Relaxed point defects in VMn4N5 (P63/mmc)

Each is one defect in a periodic cell, named by the atoms that it adds and removes. Nearby atoms may have rearranged, and its site needn't be the most stable one. Unless it was free, the lattice is the bulk crystal's, which may come from another functional.

One N vacancy (Mn96N119V24, net moment 0.2 μB), relaxed in r2SCAN:
239
Lattice="0 -9.981 0 8.7235 14.9715 0 17.4469 29.943 24.9247" pbc="T T T"
N 2.908 -4.987 0.009
N 1.454 -2.492 -0.002
N 0.017 0.012 0.025
N 2.89 0.012 0.025
N 1.454 2.482 0.028
N 8.723 9.984 0.009
Mn 1.454 -5.841 1.233
Mn 2.903 -3.329 1.225
Mn 1.454 -0.833 1.209
Mn 4.352 -0.836 1.224
Mn 2.905 1.654 1.213
Mn 5.815 1.66 1.218
Mn 4.363 4.146 1.218
Mn 7.279 4.155 1.224
Mn 8.726 6.644 1.213
Mn 5.816 6.651 1.218
Mn 7.268 9.136 1.218
Mn 8.728 11.642 1.225
N 2.879 -1.638 2.442
N 4.305 0.81 2.449
N 5.82 3.308 2.449
N 7.326 5.801 2.449
N 5.812 8.298 2.449
N 8.752 13.333 2.442
N 2.876 3.257 2.466
N 4.373 5.798 2.451
N 8.755 8.247 2.466
N 7.258 10.788 2.451
N 10.177 10.785 2.46
Mn 10.177 12.437 3.647
Mn 2.905 -0.037 3.662
Mn 4.356 2.447 3.655
Mn 2.909 4.936 3.657
Mn 5.82 4.944 3.66
Mn 4.363 7.445 3.66
Mn 7.276 7.437 3.655
Mn 5.812 9.934 3.66
Mn 8.722 9.926 3.657
Mn 7.269 12.436 3.66
Mn 8.726 14.935 3.662
Mn 10.177 17.414 3.666
N 4.375 -0.859 4.997
N 5.803 1.636 4.991
N 4.352 4.132 4.989
N 7.257 4.131 4.997
N 5.828 6.627 4.991
N 8.748 6.619 4.953
N 7.279 9.123 4.989
N 10.177 9.11 4.984
N 8.721 11.628 4.985
N 11.633 11.628 4.985
N 10.177 14.146 4.958
N 11.607 16.6 4.953
V 5.816 4.96 6.235
V 4.366 7.454 6.235
V 7.275 7.456 6.229
V 5.815 9.95 6.235
V 8.723 9.953 6.232
V 7.266 12.445 6.235
V 10.177 12.449 6.222
V 8.723 14.941 6.227
V 11.631 14.941 6.227
V 10.177 17.438 6.227
V 13.08 17.437 6.229
V 11.632 19.934 6.232
N 5.813 1.643 7.478
N 7.269 4.135 7.48
N 5.818 6.633 7.478
N 8.724 6.633 7.46
N 7.27 9.128 7.475
N 10.177 9.128 7.473
N 8.723 11.623 7.473
N 11.631 11.623 7.473
N 10.177 14.117 7.461
N 13.086 14.116 7.48
N 11.631 16.614 7.46
N 13.085 19.109 7.475
Mn 7.27 7.434 8.804
Mn 8.724 9.931 8.805
Mn 7.27 12.426 8.808
Mn 10.177 12.425 8.801
Mn 8.723 14.92 8.803
Mn 11.631 14.92 8.803
Mn 10.177 17.415 8.801
Mn 13.085 17.415 8.804
Mn 11.631 19.912 8.805
Mn 14.539 19.912 8.809
Mn 13.085 22.407 8.808
Mn 14.539 24.902 8.809
N 7.269 5.794 10.012
N 8.722 8.289 10.009
N 7.269 10.785 10.011
N 10.177 10.784 10.01
N 8.724 13.279 10.011
N 11.631 13.279 10.011
N 10.177 15.774 10.007
N 13.086 15.775 10.012
N 11.633 18.27 10.009
N 14.54 18.271 10.014
N 13.086 20.766 10.011
N 14.538 23.261 10.014
Mn 8.723 6.637 11.241
Mn 10.177 9.132 11.24
Mn 8.724 11.628 11.242
Mn 11.631 11.628 11.242
Mn 10.177 14.123 11.24
Mn 13.085 14.124 11.242
Mn 11.631 16.618 11.241
Mn 14.539 16.619 11.243
Mn 13.085 19.113 11.242
Mn 15.993 19.114 11.242
Mn 14.539 21.609 11.243
Mn 15.993 24.104 11.242
N 8.723 9.978 12.462
N 10.177 12.473 12.462
N 8.723 14.968 12.462
N 11.631 14.968 12.462
N 10.177 17.463 12.462
N 13.085 17.464 12.462
N 11.631 19.959 12.462
N 14.539 19.959 12.462
N 13.086 22.455 12.462
N 15.993 22.454 12.462
N 14.539 24.949 12.462
N 15.993 27.445 12.462
Mn 10.177 10.823 13.684
Mn 11.631 13.319 13.684
Mn 10.177 15.814 13.683
Mn 13.085 15.814 13.684
Mn 11.631 18.309 13.683
Mn 14.539 18.309 13.684
Mn 13.085 20.804 13.684
Mn 15.993 20.804 13.684
Mn 14.539 23.299 13.684
Mn 17.447 23.3 13.683
Mn 15.993 25.795 13.684
Mn 17.447 28.29 13.684
N 11.631 11.667 14.916
N 13.085 14.162 14.916
N 11.631 16.657 14.915
N 14.539 16.657 14.915
N 13.085 19.152 14.916
N 15.993 19.152 14.916
N 14.539 21.647 14.915
N 17.447 21.648 14.915
N 15.993 24.142 14.916
N 18.901 24.142 14.916
N 17.447 26.638 14.916
N 18.901 29.133 14.915
Mn 11.631 10.025 16.121
Mn 13.085 12.52 16.121
Mn 11.631 15.015 16.12
Mn 14.539 15.015 16.12
Mn 13.085 17.51 16.12
Mn 15.993 17.511 16.121
Mn 14.539 20.006 16.12
Mn 17.447 20.006 16.12
Mn 15.993 22.501 16.12
Mn 18.901 22.501 16.12
Mn 17.447 24.996 16.121
Mn 18.901 27.491 16.122
N 14.539 18.315 17.45
N 14.539 23.305 17.45
N 18.901 30.791 17.447
N 13.085 15.82 17.45
N 13.085 20.81 17.451
N 15.993 20.81 17.45
N 17.447 23.305 17.45
N 15.993 25.801 17.451
N 18.901 25.801 17.452
N 17.447 28.295 17.452
N 20.355 28.295 17.452
N 20.354 33.286 17.45
V 14.54 14.996 18.695
V 13.086 17.491 18.695
V 15.993 17.491 18.696
V 14.539 19.987 18.695
V 17.447 19.986 18.695
V 15.992 22.481 18.695
V 18.901 22.48 18.695
V 17.447 24.977 18.697
V 20.355 24.977 18.697
V 18.901 27.47 18.698
V 21.809 27.472 18.696
V 20.355 29.967 18.695
N 14.539 18.317 19.938
N 15.991 20.813 19.939
N 14.539 23.307 19.938
N 17.446 23.306 19.939
N 15.992 25.804 19.938
N 18.901 25.803 19.941
N 17.445 28.297 19.942
N 20.356 28.297 19.942
N 18.901 30.788 19.927
N 21.811 30.794 19.939
N 20.356 33.287 19.939
N 21.809 35.785 19.938
Mn 15.994 17.52 21.272
Mn 17.449 20.014 21.27
Mn 15.992 22.509 21.269
Mn 18.901 22.512 21.272
Mn 17.446 25.005 21.273
Mn 20.356 25.005 21.273
Mn 18.901 27.498 21.275
Mn 21.808 27.501 21.272
Mn 20.352 29.995 21.27
Mn 23.263 29.995 21.27
Mn 21.809 32.49 21.269
Mn 23.262 34.985 21.27
N 15.989 19.159 22.482
N 17.446 21.655 22.475
N 15.989 24.154 22.473
N 18.901 24.154 22.492
N 17.448 26.647 22.477
N 20.354 26.647 22.477
N 18.901 29.14 22.478
N 21.813 29.14 22.482
N 20.356 31.636 22.475
N 23.267 31.643 22.47
N 21.813 34.135 22.473
N 23.258 36.633 22.47
Mn 17.446 23.31 23.707
Mn 18.901 25.798 23.711
Mn 17.452 28.297 23.713
Mn 20.35 28.297 23.713
Mn 18.901 30.792 23.704
Mn 21.81 30.802 23.708
Mn 20.356 33.291 23.707
Mn 23.269 33.297 23.703
Mn 21.806 35.787 23.706
Mn 24.715 35.792 23.708
Mn 23.256 38.287 23.703
Mn 24.72 40.778 23.706
N 21.804 27.46 24.921
N 23.251 29.954 24.921
N 21.828 32.46 24.904
N 24.721 32.45 24.921
N 23.274 34.944 24.921
N 24.697 37.451 24.904
